Relaxed structures from a DFT study of the aqueous cleavage of the Si-N bond of Si(OH)3-N(SiH3)2 (a cluster model of silicon nitride) by HF with acetic acid; 3 further explicit waters, its parts already together

They can include metastable forms and fragments. Learned potentials proposed many of the starting structures.

The reactants' complex (2 C, 1 F, 20 H, 1 N, 8 O and 3 Si atoms, singlet), relaxed in B3LYP-D4 in a continuum of water:
35
pbc="F F F"
O 1.167 -1.106 0.296
Si -0.217 -1.989 0.144
O -1.244 -1.683 1.375
O 0.211 -3.57 0.175
N -1.003 -1.667 -1.347
Si -0.139 -1.702 -2.866
Si -2.732 -1.399 -1.383
F -1.027 0.765 2.215
C -0.656 2.55 -2.162
C -0.315 1.944 -0.835
O 0.795 1.452 -0.589
O -1.296 1.953 0.032
O 1.162 1.082 3.256
O 2.343 -1.153 2.766
O 2.306 2.582 1.498
H 2.046 -1.217 1.825
H -1.222 -0.761 1.75
H 0.696 -3.908 0.943
H -0.217 -0.389 -3.552
H -0.711 -2.728 -3.774
H 1.279 -2.032 -2.595
H -3.477 -2.566 -0.85
H -3.132 -0.194 -0.623
H -3.096 -1.208 -2.81
H -1.091 1.473 0.912
H -1.254 1.813 -2.723
H -1.271 3.451 -2.032
H 0.256 2.774 -2.729
H 1.094 -0.147 0.073
H 0.212 0.94 2.844
H 1.664 0.196 3.14
H 3.31 -1.085 2.732
H 1.631 1.739 2.63
H 2.105 3.53 1.555
H 1.823 2.26 0.707

The products' complex (2 C, 1 F, 20 H, 1 N, 8 O and 3 Si atoms, singlet), relaxed in B3LYP-D4 in a continuum of water:
35
pbc="F F F"
O -0.161 1.824 0.823
Si 1.167 1.982 1.742
O 2.528 1.813 0.867
O 1.189 0.995 3.022
N -1.507 -1.115 0.851
Si -1.865 -2.561 -0.053
Si -2.595 -0.222 1.879
F 1.125 3.456 2.393
C -1.062 0.015 -3.569
C -0.15 0.208 -2.396
O 0.456 -0.885 -2.001
O 0.001 1.302 -1.837
O 2.425 2.736 -1.613
O 2.187 -0.875 -0.088
O 0.911 -1.586 2.297
H -0.064 1.623 -0.139
H 2.566 2.214 -0.051
H 1.104 0.02 2.858
H -2.489 -2.285 -1.373
H -2.808 -3.364 0.76
H -0.618 -3.33 -0.278
H -3.274 0.888 1.164
H -3.621 -1.183 2.353
H -1.876 0.34 3.046
H 2.489 0.012 0.196
H -1.92 -0.596 -3.243
H -1.42 0.98 -3.944
H -0.544 -0.543 -4.363
H 1.098 -0.763 -1.211
H 3.133 2.395 -2.181
H 1.624 2.233 -1.868
H -0.012 -1.6 1.945
H 1.818 -1.281 0.729
H 0.994 -2.346 2.892
H -0.829 -0.5 0.391

An intermediate (2 C, 1 F, 20 H, 1 N, 8 O and 3 Si atoms, singlet), relaxed in B3LYP-D4 in a continuum of water:
35
pbc="F F F"
O -0.038 0.458 -0.502
Si 0.467 0.26 1.058
O 0.837 -1.287 1.578
O 0.416 1.531 2.127
N -1.396 -0.11 1.602
Si -2.446 1.36 1.593
Si -1.517 -1.047 3.147
F 2.136 0.579 0.675
C 3.603 1.665 -3.787
C 2.814 1.307 -2.565
O 1.597 1.135 -2.559
O 3.551 1.186 -1.471
O -2.2 -0.119 -2.08
O -2.653 -2.066 -0.141
O -0.229 -3.42 0.087
H 0.636 0.705 -1.182
H 1.783 -1.494 1.622
H 1.22 2.07 2.173
H -2.001 2.299 0.549
H -3.819 0.887 1.305
H -2.396 1.966 2.938
H -1.393 -2.485 2.853
H -2.87 -0.77 3.689
H -0.501 -0.562 4.097
H -1.838 -2.617 -0.173
H 4.169 2.59 -3.602
H 4.334 0.867 -3.991
H 2.938 1.792 -4.649
H -1.798 -0.763 0.89
H -1.443 0.163 -1.513
H -2.836 0.611 -2.033
H 0.285 -3.467 -0.734
H -2.595 -1.472 -0.923
H 0.194 -2.703 0.608
H 2.99 0.949 -0.686

An intermediate (2 C, 1 F, 20 H, 1 N, 8 O and 3 Si atoms, singlet), relaxed in B3LYP-D4 in a continuum of water:
35
pbc="F F F"
O -0.099 -0.439 -0.109
Si 1.26 -0.262 0.992
O 2.066 0.677 -0.177
O 0.293 0.529 2.134
N 1.478 -1.999 1.08
Si 2.412 -2.683 2.378
Si 0.819 -2.998 -0.183
F 2.64 -0.031 2.054
C -0.357 3.423 -3.303
C 0.089 2.34 -2.37
O -0.605 1.36 -2.083
O 1.296 2.507 -1.875
O -2.358 0.482 2.644
O -3.271 0.905 -1.513
O -2.489 -0.737 0.368
H -1.417 -0.669 0.193
H 2.946 0.964 0.11
H 0.783 0.785 2.929
H 2.029 -2.125 3.698
H 3.882 -2.546 2.211
H 2.124 -4.142 2.429
H 1.453 -4.339 -0.054
H 1.154 -2.506 -1.542
H -0.646 -3.217 -0.098
H 1.552 1.762 -1.232
H 0.32 3.449 -4.172
H -1.386 3.245 -3.636
H -0.281 4.398 -2.799
H -0.168 0.209 -0.847
H -2.52 -0.073 3.422
H -1.369 0.514 2.54
H -3.746 0.489 -2.249
H -2.386 1.144 -1.873
H -2.893 -0.13 -0.337
H -2.605 -0.286 1.271
